Relaxed structures from a DFT study of interstitial H in InP (F-43m)

They can include metastable forms, forms that only their symmetry keeps from distorting, and reference structures, such as a clean host or a free molecule. Many lattices were held, and may come from another functional. Learned potentials proposed many of the starting structures, and made any amorphous part.

A supercell with the defect (1 H, 108 In and 108 P atoms, charge +1), relaxed in r2SCAN:
217
Lattice="0 0 17.7201 0 17.7203 0 -17.7203 0 0" pbc="T T T"
In -5.918 -0.001 0.002
In -8.858 2.959 -0.001
In -2.961 2.983 0.023
In -5.909 5.91 0.001
In -14.761 8.862 -0.001
In -2.958 8.86 -0.001
In -11.811 11.813 0.002
In -0.002 11.803 0.002
In -14.739 14.761 0.024
In -8.86 14.762 -0.001
H -0.863 16.837 0.885
P -16.189 1.531 1.508
P -10.332 1.479 1.477
P -4.438 1.483 1.472
P -7.385 4.434 1.476
P -13.263 4.457 1.491
P -1.475 4.454 1.475
P -16.241 7.388 1.477
P -10.333 7.387 1.482
P -4.433 7.387 1.476
P -13.286 10.335 1.476
P -7.397 10.324 1.484
P -1.477 10.333 1.478
P -16.237 13.282 1.473
P -10.334 13.287 1.476
P -4.468 13.252 1.496
P -13.266 16.245 1.476
P -7.387 16.243 1.478
P -1.695 16.023 1.698
In -8.861 0.001 2.958
In -3.041 0.048 3.042
In -11.806 2.95 2.957
In -5.916 2.963 2.958
In -0.023 2.982 2.958
In -14.769 5.915 2.957
In -8.86 5.906 2.957
In -2.962 5.92 2.962
In -11.814 8.86 2.958
In -5.912 8.854 2.959
In 0.001 8.86 2.958
In -14.757 11.804 2.958
In -8.866 11.808 2.959
In -2.96 11.792 2.96
In -17.674 14.676 3.045
In -11.8 14.758 2.962
In -5.928 14.761 2.96
In -14.74 17.697 2.958
P -13.292 1.478 4.43
P -7.384 1.478 4.432
P -1.47 1.483 4.438
P -16.242 4.429 4.43
P -10.337 4.43 4.432
P -4.43 4.431 4.43
P -13.29 7.383 4.433
P -7.387 7.379 4.434
P -1.476 7.386 4.433
P -16.242 10.335 4.432
P -10.341 10.334 4.435
P -4.438 10.327 4.438
P -13.289 13.29 4.431
P -7.392 13.282 4.438
P -16.237 16.248 4.438
P -10.334 16.244 4.433
P -1.496 13.249 4.471
P -4.468 16.224 4.469
In -11.811 -0.001 5.907
In -5.933 0.002 5.933
In -14.768 2.952 5.91
In -8.86 2.958 5.908
In -2.958 2.963 5.916
In -11.812 5.908 5.908
In -5.91 5.906 5.91
In -0.001 5.909 5.907
In -14.762 8.86 5.908
In -8.862 8.857 5.909
In -2.958 8.854 5.912
In -17.717 11.786 5.934
In -11.815 11.811 5.91
In -5.912 11.808 5.912
In -14.757 14.762 5.917
In -8.866 14.761 5.912
In -2.96 14.76 5.929
In -0.001 17.718 5.918
P -16.243 1.477 7.384
P -10.337 1.478 7.382
P -4.432 1.478 7.384
P -13.29 4.43 7.38
P -7.385 4.43 7.384
P -1.475 4.434 7.384
P -16.242 7.383 7.382
P -10.338 7.383 7.385
P -4.435 7.379 7.386
P -13.29 10.335 7.385
P -7.387 10.333 7.387
P -1.484 10.323 7.397
P -16.242 13.288 7.385
P -10.341 13.285 7.387
P -4.438 13.282 7.393
P -13.286 16.245 7.385
P -7.397 16.236 7.397
P -1.477 16.243 7.387
In -14.761 0.001 8.858
In -8.864 0.004 8.864
In -2.958 0.001 8.86
In -11.812 2.959 8.858
In -5.908 2.958 8.859
In 0.002 2.959 8.858
In -14.762 5.908 8.858
In -8.86 5.907 8.86
In -2.958 5.906 8.859
In -17.716 8.856 8.864
In -11.814 8.86 8.86
In -5.909 8.858 8.863
In -14.762 11.812 8.86
In -8.863 11.811 8.863
In -2.958 11.808 8.867
In -11.814 14.763 8.86
In -5.913 14.761 8.867
In 0.001 14.762 8.86
P -13.286 1.479 10.332
P -7.383 1.479 10.336
P -1.477 1.48 10.332
P -16.241 4.434 10.332
P -10.336 4.431 10.336
P -4.433 4.431 10.337
P -13.289 7.384 10.336
P -7.385 7.383 10.338
P -1.482 7.387 10.333
P -16.242 10.338 10.337
P -10.338 10.335 10.338
P -4.434 10.334 10.341
P -13.289 13.287 10.337
P -7.387 13.286 10.341
P -1.476 13.287 10.334
P -16.241 16.244 10.332
P -10.333 16.239 10.333
P -4.433 16.244 10.334
In -17.713 0.008 11.798
In -11.797 0.007 11.797
In -5.909 -0.001 11.81
In -14.758 2.963 11.801
In -8.858 2.959 11.812
In -2.958 2.951 11.805
In -17.713 5.924 11.797
In -11.811 5.909 11.811
In -5.908 5.909 11.812
In -14.761 8.862 11.812
In -8.86 8.86 11.814
In -2.957 8.861 11.814
In -11.812 11.812 11.812
In -5.91 11.811 11.815
In -0.001 11.813 11.81
In -14.769 14.763 11.805
In -8.86 14.763 11.815
In -2.962 14.759 11.8
P -16.238 1.483 13.281
P -10.332 1.479 13.286
P -4.431 1.479 13.289
P -13.287 4.433 13.287
P -7.38 4.431 13.29
P -1.493 4.459 13.261
P -16.242 7.389 13.287
P -10.336 7.384 13.289
P -4.433 7.384 13.289
P -13.29 10.34 13.29
P -7.385 10.336 13.29
P -1.475 10.336 13.286
P -16.242 13.29 13.29
P -10.337 13.288 13.29
P -4.43 13.29 13.289
P -13.262 16.228 13.262
P -7.384 16.245 13.286
P -1.475 16.245 13.266
In -14.708 0.01 14.707
In -17.711 3.014 14.706
In -0.022 14.762 14.737
In -2.961 17.697 14.737
In -8.858 0.001 14.761
In -11.801 2.963 14.758
In -5.91 2.953 14.767
In -14.758 5.919 14.758
In -8.858 5.909 14.761
In -2.958 5.916 14.769
In -11.812 8.862 14.762
In -5.908 8.862 14.763
In 0.002 8.862 14.761
In -14.768 11.81 14.768
In -8.859 11.812 14.763
In -2.957 11.805 14.758
In -11.805 14.763 14.77
In -5.916 14.763 14.758
P -13.281 1.483 16.237
P -7.384 1.477 16.243
P -1.513 1.535 16.185
P -16.238 4.439 16.237
P -10.332 4.434 16.241
P -4.431 4.431 16.241
P -13.286 7.388 16.242
P -7.383 7.384 16.242
P -1.477 7.389 16.241
P -16.243 10.336 16.244
P -10.337 10.338 16.242
P -4.432 10.337 16.242
P -13.291 13.29 16.242
P -7.384 13.288 16.242
P -1.47 13.283 16.237
P -16.187 16.211 16.187
P -10.332 16.244 16.241
P -4.437 16.249 16.237
In -17.364 0.362 17.355
In -11.799 0.008 17.712
In -14.709 3.011 17.71
In -17.713 5.922 17.712
In -11.798 5.923 17.713
In -8.864 8.856 17.717
In -5.933 11.788 17.718
In -3.04 14.68 17.673
